Relaxed structures: I4/mcm Ta2Ni(110) on Pm-3m LaMg(111)

4 cells of Ta2Ni(110) on 3 of LaMg(111), with [1-11] along [1-21]; the film is strained by +0.5% and −3.6% in the plane and +2.2% along its normal. The learned potential PET-MAD placed the film on the substrate, for up to three pairs of terminations. DFT then relaxed up to 6 Å on each side of the interface, with the rest of the substrate held and the rest of the film rigid, and the same atoms of each slab alone.

The interface (18 La, 18 Mg, 24 Ni and 48 Ta atoms), relaxed in r2SCAN+rVV10:
108
Lattice="0 9.7084 0 -8.4078 -4.8542 0 0 0 38.4" pbc="T T F"
La -5.607 -0.017 6.691
La -2.804 4.837 6.691
La -0.002 9.691 6.691
Mg -5.607 3.224 7.799
Mg -0.002 3.224 7.799
Mg -2.804 8.078 7.799
La -2.804 1.611 8.793
La -5.606 6.465 8.793
La -0.001 6.465 8.793
Mg -5.606 -0.004 9.947
Mg -2.803 4.85 9.947
Mg 0 9.704 9.947
La -2.805 -1.62 11.162
La -5.607 3.235 11.162
La -0.002 3.235 11.162
Mg -5.605 -3.236 12.258
Mg -2.803 1.618 12.258
Mg 0 6.472 12.258
La -5.605 0 13.402
La 0 0 13.402
La -2.803 4.854 13.402
Mg -0.009 3.228 14.319
Mg -2.79 8.089 14.315
Mg -5.621 3.24 14.763
La -5.596 -3.086 15.635
La -2.703 1.55 15.652
La -0.129 6.376 15.679
Mg -8.19 4.731 16.885
Mg -3.031 4.726 16.885
Mg -5.611 0.196 16.954
La -0.033 3.205 17.529
La -2.766 8.064 17.518
La -5.611 3.212 18.297
Mg -5.599 -1.899 18.945
Mg -1.56 0.862 18.964
Mg -1.3 5.69 18.962
Ta -4.215 0.703 20.343
Ta -7.054 0.782 20.344
Ta -8.397 3.147 20.349
Ta -7.081 -4.087 20.351
Ta -2.836 3.242 20.35
Ta -4.147 5.565 20.36
Ta -8.37 -1.729 20.506
Ta -2.875 -1.632 20.508
Ta -5.625 3.175 21.56
Ta -5.623 -1.68 21.7
Ta -1.425 0.75 21.704
Ta -1.409 5.608 21.7
Ni -5.621 0.761 22.534
Ni -3.539 1.973 22.543
Ni -7.712 4.381 22.55
Ni -5.624 5.587 22.532
Ni -7.719 -0.45 22.595
Ni -1.433 3.183 22.58
Ni -3.521 6.8 22.6
Ni -1.406 8.029 22.579
Ta -7.703 1.973 23.344
Ta -3.539 4.38 23.343
Ta -7.717 -2.903 23.369
Ta -3.53 -0.453 23.369
Ta -4.961 -2.851 24.773
Ta -6.287 -0.506 24.775
Ta -0.746 -0.418 24.776
Ta -2.094 1.914 24.77
Ta -4.957 2.008 24.767
Ta -6.291 4.344 24.768
Ta -0.753 4.434 24.785
Ta -2.087 6.771 24.788
Ta -7.725 -2.893 26.164
Ta -3.522 -0.465 26.164
Ta -7.725 1.962 26.164
Ta -3.522 4.389 26.164
Ni -7.726 -0.465 26.992
Ni -5.624 0.749 26.992
Ni -3.523 1.963 26.992
Ni -1.42 3.176 26.992
Ni -7.726 4.39 26.992
Ni -5.624 5.603 26.992
Ni -3.523 6.817 26.992
Ni -1.42 8.03 26.992
Ta -5.623 -1.678 27.797
Ta -1.419 0.749 27.797
Ta -5.623 3.176 27.797
Ta -1.419 5.603 27.797
Ta -7.05 -4.063 29.181
Ta -8.404 -1.72 29.182
Ta -2.846 -1.636 29.181
Ta -4.201 0.708 29.182
Ta -7.05 0.791 29.181
Ta -8.404 3.135 29.182
Ta -2.846 3.218 29.181
Ta -4.201 5.562 29.182
Ta -5.624 -1.678 30.515
Ta -1.421 0.749 30.515
Ta -5.624 3.177 30.515
Ta -1.421 5.604 30.515
Ni -7.728 -0.466 31.436
Ni -5.625 0.747 31.436
Ni -3.524 1.961 31.436
Ni -1.421 3.174 31.436
Ni -7.728 4.388 31.436
Ni -5.625 5.601 31.436
Ni -3.524 6.815 31.436
Ni -1.421 8.028 31.436
Ta -7.725 -2.892 31.908
Ta -3.521 -0.465 31.908
Ta -7.725 1.962 31.908
Ta -3.521 4.389 31.908

The strained slab of I4/mcm Ta2Ni(110) alone (24 Ni and 48 Ta atoms), relaxed in r2SCAN+rVV10:
72
Lattice="0 9.7084 0 -8.4078 -4.8542 0 0 0 25.6" pbc="T T F"
Ta -7.085 -4.042 7.05
Ta -8.396 -1.742 7.05
Ta -2.881 -1.615 7.05
Ta -4.192 0.685 7.05
Ta -7.084 0.812 7.05
Ta -2.881 3.239 7.05
Ta -4.192 5.539 7.05
Ta -8.396 3.112 7.05
Ta -5.638 -1.679 8.101
Ta -1.434 0.748 8.101
Ta -5.638 3.175 8.101
Ta -1.434 5.603 8.101
Ni -7.74 -0.465 9.164
Ni -5.638 0.748 9.16
Ni -3.536 1.962 9.164
Ni -1.435 3.175 9.16
Ni -7.74 4.389 9.164
Ni -5.638 5.603 9.16
Ni -3.536 6.816 9.164
Ni -1.435 8.03 9.16
Ta -7.74 -2.892 9.913
Ta -3.537 -0.465 9.913
Ta -7.74 1.962 9.913
Ta -3.537 4.389 9.913
Ta -4.969 -2.846 11.351
Ta -6.307 -0.511 11.351
Ta -0.765 -0.419 11.351
Ta -2.103 1.916 11.351
Ta -4.97 2.008 11.351
Ta -6.307 4.343 11.351
Ta -0.766 4.435 11.351
Ta -2.103 6.77 11.351
Ta -7.74 -2.893 12.746
Ta -3.536 -0.465 12.746
Ta -7.74 1.962 12.746
Ta -3.536 4.389 12.746
Ni -7.741 -0.464 13.573
Ni -5.638 0.749 13.574
Ni -3.537 1.963 13.573
Ni -1.435 3.176 13.574
Ni -7.741 4.39 13.573
Ni -5.638 5.603 13.574
Ni -3.537 6.817 13.573
Ni -1.435 8.03 13.574
Ta -5.638 -1.678 14.378
Ta -1.434 0.749 14.378
Ta -5.638 3.176 14.378
Ta -1.434 5.603 14.378
Ta -7.065 -4.063 15.763
Ta -2.861 -1.636 15.763
Ta -4.215 0.708 15.764
Ta -7.065 0.791 15.763
Ta -0.011 3.135 15.764
Ta -2.861 3.219 15.763
Ta -4.215 5.562 15.764
Ta -0.011 7.989 15.764
Ta -5.639 -1.677 17.097
Ta -1.435 0.75 17.097
Ta -5.639 3.177 17.097
Ta -1.435 5.604 17.097
Ni -7.743 -0.466 18.018
Ni -5.639 0.747 18.018
Ni -3.539 1.961 18.018
Ni -1.435 3.174 18.018
Ni -7.743 4.388 18.018
Ni -5.639 5.601 18.018
Ni -3.539 6.816 18.018
Ni -1.435 8.028 18.018
Ta -7.739 -2.892 18.49
Ta -3.535 -0.465 18.49
Ta -7.739 1.962 18.49
Ta -3.535 4.389 18.49

The interface (18 La, 18 Mg, 24 Ni and 48 Ta atoms), relaxed in r2SCAN+rVV10:
108
Lattice="0 9.7084 0 -8.4078 -4.8542 0 0 0 40.32" pbc="T T F"
Mg -8.405 -1.63 7.44
Mg -5.602 3.224 7.44
Mg -2.8 8.079 7.44
La -2.802 1.605 8.36
La -5.605 6.459 8.36
La 0.001 6.459 8.36
Mg -5.605 -0.012 9.25
Mg -2.803 4.842 9.25
Mg 0 9.697 9.25
La -5.609 3.231 10.588
La -0.004 3.232 10.588
La -2.806 8.086 10.588
Mg -2.803 1.615 11.722
Mg -5.605 6.469 11.722
Mg 0 6.469 11.722
La -5.605 0 12.824
La 0 0 12.824
La -2.803 4.854 12.824
Mg -2.803 -1.618 13.968
Mg -5.605 3.236 13.968
Mg 0 3.236 13.968
La -8.377 1.572 15.009
La -2.822 1.661 15.012
La -5.647 -3.245 15.185
Mg -5.565 0.236 16.202
Mg -2.574 4.754 16.198
Mg -0.38 9.478 16.155
La -7.955 -1.939 17.682
La -5.653 3.752 17.652
La -3.444 7.715 18.015
Mg -2.895 1.468 18.155
Mg -0.16 6.458 18.153
La -0.77 9.252 19.398
La -5.766 1.065 19.508
La -1.942 4.176 19.499
Mg -5.826 6.318 19.747
Ni -7.87 -2.073 20.623
Ni -3.506 0.255 20.613
Ni -5.727 3.905 20.618
Ni -1.53 6.538 20.616
Ni -5.688 -1.08 20.713
Ni -1.585 1.673 20.681
Ni -7.752 2.63 20.687
Ni -3.76 5.297 20.722
Ta -7.95 0.232 21.622
Ta -3.764 2.701 21.619
Ta -3.531 7.664 21.568
Ta -7.714 5.244 21.721
Ta -6.413 -2.129 22.945
Ta -5.042 0.347 22.933
Ta -2.199 0.306 22.92
Ta -6.415 2.697 22.919
Ta -0.858 2.793 22.914
Ta -5.038 5.191 22.938
Ta -2.206 5.163 22.93
Ta -0.828 7.647 22.919
Ta -7.837 0.324 24.342
Ta -3.637 2.742 24.338
Ta -3.623 7.607 24.343
Ta -7.824 5.184 24.372
Ni -1.53 1.543 25.147
Ni -7.834 2.748 25.147
Ni -3.623 5.177 25.145
Ni -7.833 -2.094 25.15
Ni -5.726 -0.887 25.151
Ni -3.629 0.319 25.151
Ni -5.725 3.96 25.157
Ni -1.529 6.394 25.154
Ta -5.731 1.538 25.972
Ta -1.527 3.965 25.972
Ta -5.731 6.392 25.972
Ta -1.527 8.82 25.972
Ta -4.304 -0.93 27.372
Ta -7.157 -0.846 27.37
Ta -0.1 1.497 27.372
Ta -2.953 1.581 27.37
Ta -4.304 3.924 27.372
Ta -7.157 4.008 27.37
Ta -2.953 6.436 27.37
Ta -0.1 6.351 27.372
Ta -5.729 1.538 28.731
Ta -1.525 3.966 28.731
Ta -5.729 6.393 28.731
Ta -1.525 8.82 28.731
Ni -7.83 -2.104 29.595
Ni -5.729 -0.888 29.594
Ni -3.626 0.323 29.595
Ni -1.525 1.539 29.594
Ni -7.83 2.75 29.595
Ni -5.729 3.966 29.594
Ni -3.626 5.177 29.595
Ni -1.525 6.393 29.594
Ta -7.832 0.322 30.373
Ta -3.628 2.749 30.373
Ta -7.832 5.176 30.373
Ta -3.628 7.604 30.373
Ta -6.411 -2.132 31.803
Ta -2.208 0.295 31.803
Ta -5.042 0.35 31.803
Ta -6.411 2.722 31.803
Ta -0.839 2.777 31.803
Ta -2.208 5.149 31.803
Ta -5.042 5.205 31.803
Ta -0.839 7.632 31.803
Ta -7.829 0.323 32.947
Ta -3.625 2.751 32.947
Ta -7.829 5.178 32.947
Ta -3.625 7.605 32.947

The strained slab of I4/mcm Ta2Ni(110) alone (24 Ni and 48 Ta atoms), relaxed in r2SCAN+rVV10:
72
Lattice="0 9.7084 0 -8.4078 -4.8542 0 0 0 25.6" pbc="T T F"
Ni -7.855 -2.114 6.728
Ni -5.75 -0.904 6.725
Ni -3.651 0.313 6.728
Ni -1.546 1.522 6.725
Ni -7.855 2.74 6.728
Ni -5.75 3.949 6.725
Ni -3.651 5.167 6.728
Ni -1.547 6.376 6.725
Ta -7.847 0.314 7.555
Ta -3.643 2.741 7.555
Ta -7.846 5.169 7.555
Ta -3.643 7.595 7.555
Ta -6.428 -2.152 8.86
Ta -5.069 0.35 8.861
Ta -2.224 0.275 8.86
Ta -6.428 2.702 8.86
Ta -0.865 2.777 8.86
Ta -2.224 5.129 8.861
Ta -5.069 5.204 8.86
Ta -0.866 7.631 8.86
Ta -7.851 0.312 10.253
Ta -3.647 2.739 10.253
Ta -7.851 5.166 10.253
Ta -3.647 7.593 10.253
Ni -7.851 -2.115 11.07
Ni -5.748 -0.902 11.072
Ni -3.647 0.312 11.07
Ni -1.544 1.526 11.072
Ni -7.851 2.739 11.07
Ni -5.748 3.953 11.072
Ni -3.647 5.166 11.07
Ni -1.545 6.38 11.072
Ta -5.749 1.525 11.886
Ta -1.545 3.952 11.886
Ta -5.749 6.38 11.886
Ta -1.545 8.807 11.886
Ta -7.175 -0.859 13.284
Ta -4.322 -0.943 13.286
Ta -0.118 1.484 13.286
Ta -2.971 1.568 13.284
Ta -4.322 3.911 13.286
Ta -7.175 3.995 13.284
Ta -0.118 6.338 13.286
Ta -2.971 6.422 13.284
Ta -5.747 1.525 14.645
Ta -1.544 3.953 14.645
Ta -5.747 6.38 14.645
Ta -1.544 8.807 14.645
Ni -7.848 -2.117 15.509
Ni -5.747 -0.901 15.509
Ni -3.644 0.31 15.509
Ni -1.543 1.526 15.509
Ni -7.848 2.737 15.509
Ni -5.747 3.953 15.509
Ni -3.644 5.164 15.509
Ni -1.543 6.38 15.509
Ta -7.85 0.309 16.288
Ta -3.646 2.736 16.288
Ta -7.85 5.164 16.288
Ta -3.646 7.591 16.288
Ta -6.43 -2.145 17.717
Ta -5.061 0.337 17.717
Ta -2.226 0.282 17.717
Ta -6.43 2.709 17.717
Ta -0.857 2.764 17.717
Ta -2.226 5.136 17.717
Ta -5.061 5.191 17.717
Ta -0.857 7.619 17.717
Ta -7.847 0.31 18.861
Ta -3.643 2.738 18.861
Ta -7.847 5.165 18.861
Ta -3.643 7.592 18.861

The interface (18 La, 18 Mg, 24 Ni and 48 Ta atoms), relaxed in r2SCAN+rVV10:
108
Lattice="0 9.7084 0 -8.4078 -4.8542 0 0 0 38.4" pbc="T T F"
Mg -8.405 -1.63 6.534
Mg -5.602 3.224 6.534
Mg -2.8 8.079 6.534
La -2.802 1.605 7.454
La -5.605 6.459 7.454
La 0.001 6.459 7.454
Mg -5.605 -0.012 8.344
Mg -2.803 4.842 8.344
Mg 0 9.697 8.344
La -5.609 3.231 9.681
La -0.004 3.232 9.681
La -2.806 8.086 9.681
Mg -2.803 1.615 10.816
Mg -5.605 6.469 10.816
Mg 0 6.469 10.816
La -5.605 0 11.918
La 0 0 11.918
La -2.803 4.854 11.918
Mg -2.803 -1.618 13.062
Mg -5.605 3.236 13.062
Mg 0 3.236 13.062
La -2.789 1.62 14.072
La 0 6.464 14.064
La -5.62 -3.23 14.238
Mg -5.597 0.356 15.283
Mg -2.492 4.674 15.284
Mg -0.281 9.521 15.285
La -7.872 -1.938 16.721
La -3.276 7.815 16.705
La -5.585 3.833 16.754
Mg -8.356 1.623 17.186
Mg -2.774 1.636 17.197
La -1.727 4.279 18.543
La -5.57 1.186 18.551
La -1.034 9.096 18.558
Mg -5.552 6.49 18.899
Ta -8.307 -3.219 20.48
Ta -4.093 -0.878 20.479
Ta -7.071 -0.793 20.495
Ta -8.335 1.588 20.497
Ta -2.803 1.661 20.495
Ta -4.184 3.982 20.504
Ta -6.943 4.091 20.491
Ta -2.822 6.566 20.474
Ta -5.57 1.584 21.734
Ta -1.401 4.074 21.728
Ta -1.332 8.921 21.725
Ta -5.578 6.478 21.751
Ni -5.569 -0.817 22.649
Ni -1.364 1.632 22.643
Ni -1.375 6.495 22.645
Ni -7.685 -2.01 22.665
Ni -3.459 0.399 22.656
Ni -7.665 2.836 22.661
Ni -5.57 4.037 22.657
Ni -3.478 5.27 22.663
Ta -7.684 0.413 23.442
Ta -3.47 2.83 23.444
Ta -3.464 7.692 23.436
Ta -7.672 5.268 23.451
Ta -6.248 -2.057 24.858
Ta -2.033 0.366 24.855
Ta -4.901 0.451 24.858
Ta -6.237 2.787 24.865
Ta -0.707 2.884 24.861
Ta -2.039 5.224 24.865
Ta -4.907 5.308 24.856
Ta -0.697 7.737 24.858
Ta -7.675 0.41 26.252
Ta -3.471 2.837 26.252
Ta -7.675 5.264 26.252
Ta -3.471 7.691 26.252
Ni -7.676 -2.016 27.08
Ni -5.574 -0.803 27.08
Ni -3.473 0.411 27.08
Ni -1.37 1.624 27.08
Ni -7.676 2.838 27.08
Ni -5.574 4.051 27.08
Ni -3.473 5.265 27.08
Ni -1.37 6.478 27.08
Ta -5.573 1.624 27.885
Ta -1.369 4.051 27.885
Ta -5.573 6.478 27.885
Ta -1.369 8.905 27.885
Ta -8.354 -3.271 29.27
Ta -7 -0.761 29.269
Ta -4.151 -0.844 29.27
Ta -8.354 1.583 29.27
Ta -2.796 1.666 29.269
Ta -4.151 4.01 29.27
Ta -7 4.093 29.269
Ta -2.796 6.521 29.269
Ta -5.574 1.625 30.603
Ta -1.37 4.052 30.603
Ta -5.574 6.479 30.603
Ta -1.37 8.906 30.603
Ni -7.678 -2.018 31.524
Ni -5.575 -0.805 31.524
Ni -3.474 0.409 31.524
Ni -1.371 1.622 31.524
Ni -7.678 2.836 31.524
Ni -5.575 4.049 31.524
Ni -3.474 5.263 31.524
Ni -1.371 6.476 31.524
Ta -7.675 0.41 31.996
Ta -3.471 2.837 31.996
Ta -7.675 5.264 31.996
Ta -3.471 7.691 31.996
